Relaxed surfaces of Ba2HfTaO6 (P-3m1)

Miller indices refer to the conventional cell with roughly a = 5.8 Å, c = 14.3 Å. A slab's termination, or an adsorbate's site, needn't be the most stable one. Unless it was free, the lattice is the bulk crystal's, which may come from another functional.

A (0001) slab (12 Ba, 6 Hf, 36 O and 6 Ta atoms), relaxed in r2SCAN:
60
Lattice="5.8473 0 0 0 10.1279 0 0 0 30.1109" pbc="T T F"
Ta 0 10.048 8.394
O 0 8.233 8.816
Ba 0 3.556 8.872
Ba 2.924 7.894 8.867
O 1.482 0.857 8.986
O 4.366 0.857 8.986
O 2.924 3.264 9.151
O 1.39 5.866 9.247
O 4.458 5.866 9.247
Ta 2.924 1.743 10.174
Ta 0 6.642 10.243
Ba 2.924 4.976 11.316
O 1.425 7.678 11.345
O 4.423 7.678 11.345
O 2.924 0.059 11.433
O 1.465 2.517 11.397
O 4.383 2.517 11.397
O 0 5.15 11.528
Ba 0 0.01 11.627
Hf 0 3.338 12.634
Hf 2.924 8.456 12.584
O 0 1.668 13.837
Ba 2.924 1.686 13.845
O 2.924 6.731 13.763
O 1.454 4.186 13.861
O 4.393 4.186 13.861
Ba 0 6.747 13.877
O 1.465 9.253 13.862
O 4.382 9.253 13.862
Hf 2.924 5.071 14.995
Hf 0 10.121 15.116
O 1.459 5.939 16.249
O 4.389 5.939 16.249
Ba 2.924 8.445 16.233
O 1.469 0.878 16.25
O 4.378 0.878 16.25
Ba 0 3.378 16.265
O 2.924 3.396 16.274
O 0 8.461 16.348
Hf 2.924 1.726 17.477
Hf 0 6.736 17.527
Ba 2.924 5.054 18.484
O 2.924 10.042 18.583
O 1.459 2.547 18.714
O 4.388 2.547 18.714
O 0 5.005 18.678
Ba 0 0.088 18.795
O 1.499 7.513 18.766
O 4.348 7.513 18.766
Ta 0 3.32 19.937
Ta 2.924 8.55 19.867
O 1.534 9.326 20.864
O 4.313 9.326 20.864
O 0 1.799 20.96
O 1.442 4.207 21.125
O 4.405 4.207 21.125
Ba 2.924 1.508 21.238
Ba 0 7.298 21.244
O 2.924 6.959 21.294
Ta 2.924 5.144 21.717

A (0001) slab (6 Ba, 3 Hf, 18 O and 3 Ta atoms), relaxed in r2SCAN with the first 10 atoms held:
30
Lattice="5.8473 0 0 -2.9237 5.0639 0 0 0 28.9788" pbc="T T F"
Ba 0 0 12.621
O 2.924 0.028 12.591
O 1.486 2.518 12.591
O 4.361 2.518 12.591
Hf 0 3.376 13.805
O 0 1.69 15.016
Ba 2.924 1.688 15.019
O -1.46 4.219 15.016
O 1.46 4.219 15.016
Hf 0 0 16.233
Ba 2.924 1.688 7.736
O 0 1.632 8.014
O -1.511 4.248 8.014
O 1.511 4.248 8.014
Ta 0 0 8.866
Ba 0 3.376 10.004
O 1.492 0.862 10.324
O 4.355 0.862 10.324
O 2.924 3.341 10.324
Ta 2.924 1.688 11.365
Ba 0 3.376 17.24
O 1.448 0.836 17.531
O 4.399 0.836 17.531
O 2.924 3.392 17.531
Hf 2.924 1.688 18.675
Ba 0 0 19.829
O 2.924 0.084 20.065
O 1.535 2.49 20.065
O 4.313 2.49 20.065
Ta 0 3.376 20.597

A (10-12) slab (18 Ba, 9 Hf, 54 O and 9 Ta atoms), relaxed in r2SCAN:
90
Lattice="5.8473 0 0 0 17.5321 0 0 0 28.2084" pbc="T T F"
Ba 0 3.067 7.928
O 2.924 14.999 7.899
Ba 2.924 0.062 8.047
O 0 5.617 8.031
Ba 0 14.85 7.993
O 0 17.525 8.036
Ta 0 5.925 9.795
O 1.378 13.205 9.818
O 4.469 13.205 9.818
Hf 2.924 14.577 9.815
Ta 0 0.106 9.994
O 1.446 1.521 10.002
O 4.401 1.521 10.002
O 1.459 4.361 10.045
O 4.389 4.361 10.045
O 1.438 7.282 10.038
O 4.409 7.282 10.038
O 1.476 10.221 10.007
O 4.371 10.221 10.007
O 1.429 16.162 10.043
O 4.419 16.162 10.043
Ta 2.924 3.04 10.058
Hf 2.924 8.753 10.056
Hf 0 11.639 10.069
Ba 0 2.927 12.047
O 0 5.807 12.021
Ba 2.924 5.814 11.965
Ba 0 8.712 11.988
O 2.924 8.739 12.015
Ba 2.924 11.743 12.006
O 0 11.761 12.009
Ba 0 14.671 12
Ba 2.924 17.518 12.027
O 0 0.069 12.06
O 2.924 2.785 12.08
O 2.924 14.577 12.05
Hf 0 5.795 14.035
O 1.468 1.436 14.149
O 4.379 1.436 14.149
Ta 2.924 2.851 14.139
O 1.49 4.309 14.097
O 4.358 4.309 14.097
O 1.465 7.276 14.135
O 4.382 7.276 14.135
Hf 2.924 8.756 14.104
O 1.465 10.236 14.073
O 4.382 10.236 14.073
O 1.49 13.203 14.111
O 4.358 13.203 14.111
Ta 2.924 14.662 14.069
O 1.468 16.076 14.059
O 4.379 16.076 14.059
Ta 0 17.522 14.104
Hf 0 11.717 14.174
O 2.924 14.728 16.128
O 0 17.444 16.148
Ba 0 2.841 16.209
O 2.924 2.935 16.158
O 0 5.752 16.2
Ba 2.924 5.769 16.203
Ba 0 8.8 16.22
O 2.924 8.774 16.193
O 0 11.705 16.187
Ba 2.924 11.698 16.244
Ba 0 14.585 16.161
Ba 2.924 17.527 16.181
Hf 0 5.874 18.139
O 1.429 1.35 18.166
O 4.419 1.35 18.166
O 1.476 7.291 18.201
O 4.371 7.291 18.201
Hf 2.924 8.76 18.153
O 1.438 10.23 18.17
O 4.409 10.23 18.17
O 1.459 13.151 18.163
O 4.389 13.151 18.163
Ta 2.924 14.472 18.151
O 1.446 15.991 18.206
O 4.401 15.991 18.206
Ta 0 17.406 18.215
Hf 2.924 2.936 18.393
O 1.378 4.307 18.39
O 4.469 4.307 18.39
Ta 0 11.587 18.414
Ba 0 2.662 20.215
O 0 11.895 20.177
O 0 17.519 20.172
Ba 2.924 17.451 20.161
O 2.924 2.513 20.31
Ba 0 14.445 20.281

A (10-13) slab (18 Ba, 9 Hf, 54 O and 9 Ta atoms), relaxed in r2SCAN with the first 35 atoms held:
90
Lattice="5.8473 0 0 2.9237 20.8709 0 0 0 26.001" pbc="T T F"
Ta 2.924 11.907 11.156
Ba 2.924 2.837 11.375
O 5.847 2.836 11.372
O 4.377 13.297 11.409
O 7.317 13.297 11.409
Ta 5.847 14.719 11.68
O 2.924 5.731 11.988
Ba 5.847 5.73 11.985
O 4.377 16.141 11.952
O 7.317 16.141 11.952
Ta 2.924 17.532 12.204
O 4.361 18.961 12.511
O 7.334 18.961 12.511
Ba 2.924 8.603 12.573
O 5.847 8.604 12.615
Hf 5.847 20.418 12.806
O 1.463 0.991 13.11
O 4.384 0.991 13.11
O 2.924 11.464 13.135
Ba 5.847 11.454 13.138
Hf 5.847 2.441 13.417
O 1.463 3.89 13.723
O 4.384 3.89 13.723
Ba 2.924 14.298 13.695
O 5.847 14.288 13.698
Hf 2.924 5.335 14.027
O 2.924 17.149 14.218
O 1.437 6.791 14.322
O 4.41 6.791 14.322
Ba 5.847 17.149 14.26
Ta 5.847 8.221 14.629
Ba 2.924 20.022 14.848
O 5.847 20.021 14.845
O 1.454 9.611 14.881
O 4.394 9.611 14.881
Ba 5.847 6.724 8.018
O 2.924 6.898 7.986
O 4.26 17.176 8.01
O 7.435 17.176 8.01
Ta 2.924 18.385 8.316
O 4.408 19.971 8.536
O 7.287 19.971 8.536
Ba 2.924 9.425 8.576
O 5.847 9.428 8.551
Ta 2.924 0.348 8.909
O 1.519 1.827 9.105
O 4.329 1.827 9.105
O 2.924 12.267 9.236
Ba 5.847 12.272 9.188
Hf 5.847 3.167 9.432
Ba 2.924 15.146 9.354
O 1.369 4.741 9.54
O 4.478 4.741 9.54
Hf 2.924 6.097 9.786
O 5.847 14.923 9.766
Ba 5.847 17.773 9.94
O 2.924 18.097 10.235
O 1.453 7.579 10.295
O 4.395 7.579 10.295
Hf 5.847 9.013 10.521
O 2.924 0.019 10.778
Ba 2.924 20.798 10.757
O 1.487 10.49 10.893
O 4.361 10.49 10.893
Ta 2.924 11.057 15.185
Ba 2.924 1.896 15.304
O 4.369 12.472 15.4
O 7.326 12.472 15.4
O 5.847 2.089 15.519
Ta 5.847 13.949 15.778
O 4.38 15.265 15.972
O 7.315 15.265 15.972
Ba 5.847 5.058 16.083
O 2.924 4.98 16.198
Hf 2.924 16.864 16.241
O 5.847 7.792 16.516
O 4.385 18.231 16.515
O 7.31 18.231 16.515
Ba 2.924 7.901 16.634
Hf 5.847 19.613 16.784
O 1.485 0.238 17.148
O 4.362 0.238 17.148
O 2.924 10.58 17.056
Ba 5.847 10.727 17.115
Hf 5.847 1.535 17.403
O 5.847 13.258 17.565
Ba 2.924 13.593 17.668
Ta 2.924 3.978 17.831
O 1.308 3.116 18.034
O 4.54 3.116 18.034

A (10-11) slab (18 Ba, 9 Hf, 54 O and 9 Ta atoms), relaxed in r2SCAN with the first 35 atoms held:
90
Lattice="5.8473 0 0 2.9237 15.1804 0 0 0 29.7175" pbc="T T F"
O 5.847 8.378 12.213
O 1.437 0.904 12.27
O 4.41 0.904 12.27
Ba 2.924 8.397 12.25
Hf 5.847 14.654 12.674
O 2.924 5.596 13.059
Ba 5.847 5.604 13.052
O 4.387 13.231 13.065
O 7.308 13.231 13.065
Hf 2.924 11.802 13.455
O 4.387 10.373 13.846
O 7.308 10.373 13.846
Ba 2.924 2.82 13.858
O 5.847 2.828 13.851
Hf 5.847 8.949 14.236
O 1.486 7.519 14.64
O 4.361 7.519 14.64
O 2.924 0.046 14.697
Ba 5.847 0.027 14.66
Ta 2.924 6.108 15.021
O 1.47 4.756 15.433
O 4.377 4.756 15.433
O 2.924 12.385 15.454
Ba 5.847 12.383 15.451
Ta 5.847 3.367 15.842
Ba 2.924 9.531 16.233
O 5.847 9.529 16.23
O 1.47 1.978 16.251
O 4.377 1.978 16.251
Ta 2.924 0.626 16.663
O 2.924 6.688 16.987
Ba 5.847 6.707 17.024
O 4.41 14.395 17.044
O 7.285 14.395 17.044
Hf 2.924 12.965 17.448
Hf 5.847 0.817 8.065
O 4.498 14.91 8.229
O 7.197 14.91 8.229
Ba 2.924 7.233 8.358
O 5.847 7.082 8.45
Hf 5.847 13.446 8.784
Ba 5.847 4.526 9.041
O 4.375 12.085 9.14
O 7.319 12.085 9.14
O 2.924 4.644 9.161
Hf 2.924 10.724 9.491
O 5.847 1.695 9.83
Ba 2.924 1.799 9.813
O 4.371 9.173 9.858
O 7.324 9.173 9.858
Ta 5.847 7.847 10.181
O 5.847 14.072 10.641
O 1.468 6.476 10.726
O 4.38 6.476 10.726
Ba 2.924 14.022 10.749
Ta 2.924 5.057 11.055
O 1.463 3.673 11.443
O 4.385 3.673 11.443
Ba 5.847 11.137 11.44
O 2.924 11.167 11.441
Ta 5.847 2.31 11.908
O 5.847 3.925 17.79
Ba 2.924 3.977 17.842
O 4.371 11.567 17.903
O 7.324 11.567 17.903
Hf 5.847 10.112 18.311
Ba 5.847 1.202 18.641
O 2.924 1.28 18.582
O 4.391 8.642 18.569
O 7.303 8.642 18.569
Hf 2.924 7.315 19.071
O 1.43 5.831 19.383
O 4.418 5.831 19.383
O 2.924 13.705 19.443
Ba 5.847 13.27 19.724
Ta 5.847 4.433 19.893
O 1.484 3.153 20.121
O 4.363 3.153 20.121
O 5.847 10.431 20.261
Ta 2.924 1.553 20.565
Ba 2.924 10.668 20.558
Ba 5.847 7.827 20.937
O 1.457 0.449 21.013
O 4.391 0.449 21.013
O 2.924 7.841 21.011
Ta 2.924 14.061 21.317
O 5.847 5.163 21.635
Ba 2.924 4.923 21.687
O 4.259 12.9 21.724
O 7.436 12.9 21.724

A (10-13) slab (36 Ba, 18 Hf, 108 O and 18 Ta atoms), relaxed in r2SCAN:
180
Lattice="11.6947 0 0 2.9237 20.8709 0 0 0 26.2168" pbc="T T F"
Ta 11.695 5.349 8.19
O 1.558 6.356 8.202
O 10.139 6.358 8.2
O 4.177 6.496 8.308
O 7.52 6.494 8.311
Ba 2.913 16.962 8.281
Ba 8.801 16.963 8.261
O 5.824 17.194 8.259
O 11.683 17.182 8.27
Ta 2.972 7.855 8.598
Ta 8.723 7.855 8.597
O 1.458 9.215 8.706
O 10.237 9.216 8.706
O 7.349 9.25 8.788
O 4.344 9.25 8.789
Ba 5.86 19.678 8.826
Ba 11.687 19.669 8.835
O 8.767 19.622 8.904
O 2.93 19.662 8.887
Hf 11.695 10.611 9.13
Hf 5.848 10.652 9.15
Ba 5.851 1.538 9.427
Ba 11.689 1.657 9.377
O 4.403 12.091 9.426
O 7.291 12.09 9.426
O 10.241 12.072 9.422
O 13.148 12.074 9.421
O 8.667 1.64 9.481
O 3.036 1.656 9.467
Ba 3.141 4.449 9.703
Ba 8.56 4.448 9.708
Hf 2.921 13.455 9.726
Hf 8.774 13.456 9.722
O 4.297 15.033 9.748
O 7.397 15.034 9.738
O 10.158 15.022 9.784
O 13.239 15.028 9.775
O 11.693 4.463 9.88
O 5.855 4.178 10.047
Hf 5.85 16.354 10.027
Hf 11.696 16.365 10.068
Ba 5.849 7.185 10.212
O 2.831 7.448 10.489
O 8.865 7.449 10.489
Ba 11.695 7.397 10.586
O 7.344 17.846 10.582
O 10.194 17.85 10.579
O 4.343 17.862 10.579
O 13.2 17.867 10.561
Ta 2.927 19.293 10.803
Ta 8.77 19.267 10.828
O 11.696 10.153 11.045
Ba 2.947 10.249 11.08
O 5.847 10.186 11.052
Ba 8.748 10.25 11.078
O 4.393 20.694 11.081
O 7.321 20.669 11.108
O 10.218 20.659 11.114
O 13.154 20.684 11.088
Ta 2.92 1.242 11.36
Ta 8.775 1.23 11.375
Ba 11.693 13.187 11.638
O 1.457 2.625 11.659
O 10.236 2.617 11.67
Ba 5.847 13.135 11.665
O 2.929 13.222 11.671
O 8.761 13.223 11.669
O 4.39 2.601 11.785
O 7.309 2.592 11.796
Ta 11.692 4.04 11.932
Ta 5.849 4.004 11.971
O 4.405 5.459 12.141
O 7.294 5.459 12.142
O 1.448 5.453 12.173
O 10.245 5.452 12.17
O 5.843 15.883 12.228
O 11.7 15.929 12.246
Ba 2.901 16.025 12.231
Ba 8.796 16.016 12.236
Hf 2.934 6.895 12.486
Hf 8.761 6.895 12.485
Ba 5.845 18.817 12.773
Ba 11.698 18.777 12.799
O 2.91 18.903 12.823
O 8.781 18.866 12.839
O 1.458 8.342 12.882
O 10.238 8.342 12.881
O 4.373 8.353 12.87
O 7.322 8.352 12.87
Hf 5.847 9.813 13.108
Hf 11.695 9.813 13.108
O 4.373 11.273 13.347
O 7.322 11.273 13.347
O 10.237 11.284 13.335
O 13.151 11.284 13.336
O 8.784 0.722 13.394
O 2.914 0.759 13.378
Ba 5.85 0.808 13.444
Ba 11.691 0.849 13.418
Hf 2.933 12.73 13.732
Hf 8.761 12.731 13.73
Ba 2.898 3.609 13.98
Ba 8.794 3.601 13.986
O 5.851 3.743 13.988
O 11.69 3.697 13.971
O 10.247 14.172 14.044
O 13.145 14.174 14.047
O 4.401 14.167 14.075
O 7.29 14.166 14.076
Ta 5.845 15.622 14.246
Ta 11.697 15.585 14.285
O 4.386 17.033 14.421
O 7.305 17.025 14.432
O 2.934 6.403 14.548
O 8.766 6.403 14.546
O 13.154 17.008 14.547
Ba 11.696 6.438 14.579
Ba 5.848 6.49 14.552
O 10.238 17.001 14.558
Ta 2.92 18.395 14.842
Ta 8.775 18.383 14.857
Ba 2.947 9.376 15.138
Ba 8.748 9.377 15.137
O 4.4 19.837 15.103
O 7.298 19.827 15.109
O 10.225 19.803 15.136
O 13.159 19.813 15.128
O 5.847 9.439 15.165
O 11.694 9.472 15.172
Ta 8.768 0.333 15.414
Ta 2.924 0.359 15.389
O 1.501 1.776 15.638
O 4.35 1.78 15.635
O 7.352 1.763 15.638
Ba 11.694 12.229 15.631
O 10.189 1.759 15.656
O 2.829 12.177 15.728
O 8.864 12.177 15.727
Ba 5.846 12.44 16.005
Hf 11.694 3.261 16.149
Hf 5.844 3.272 16.189
O 5.84 15.447 16.17
O 11.697 15.162 16.337
O 1.537 4.603 16.433
O 10.15 4.597 16.441
O 4.297 4.592 16.479
O 7.398 4.593 16.469
Hf 2.92 6.17 16.495
Hf 8.774 6.17 16.491
Ba 3.135 15.178 16.509
Ba 8.554 15.177 16.514
O 3.027 17.986 16.736
O 8.659 17.969 16.75
O 4.403 7.536 16.791
O 7.292 7.535 16.791
O 1.454 7.554 16.794
O 10.242 7.552 16.796
Ba 11.7 17.968 16.84
Ba 5.844 18.087 16.79
Hf 5.847 8.974 17.067
Hf 11.695 9.015 17.087
O 2.928 0.004 17.312
O 11.689 20.835 17.33
O 4.345 10.376 17.428
O 7.35 10.375 17.428
Ba 2.931 20.828 17.382
Ba 8.759 20.819 17.391
O 1.458 10.41 17.511
O 10.236 10.41 17.511
Ta 2.971 11.77 17.62
Ta 8.723 11.77 17.618
O 11.706 2.444 17.947
Ba 8.781 2.664 17.936
O 4.174 13.131 17.906
O 7.518 13.129 17.908
O 5.87 2.431 17.958
Ba 2.894 2.663 17.956
O 10.136 13.27 18.015
O 13.251 13.268 18.016
Ta 11.695 14.276 18.027
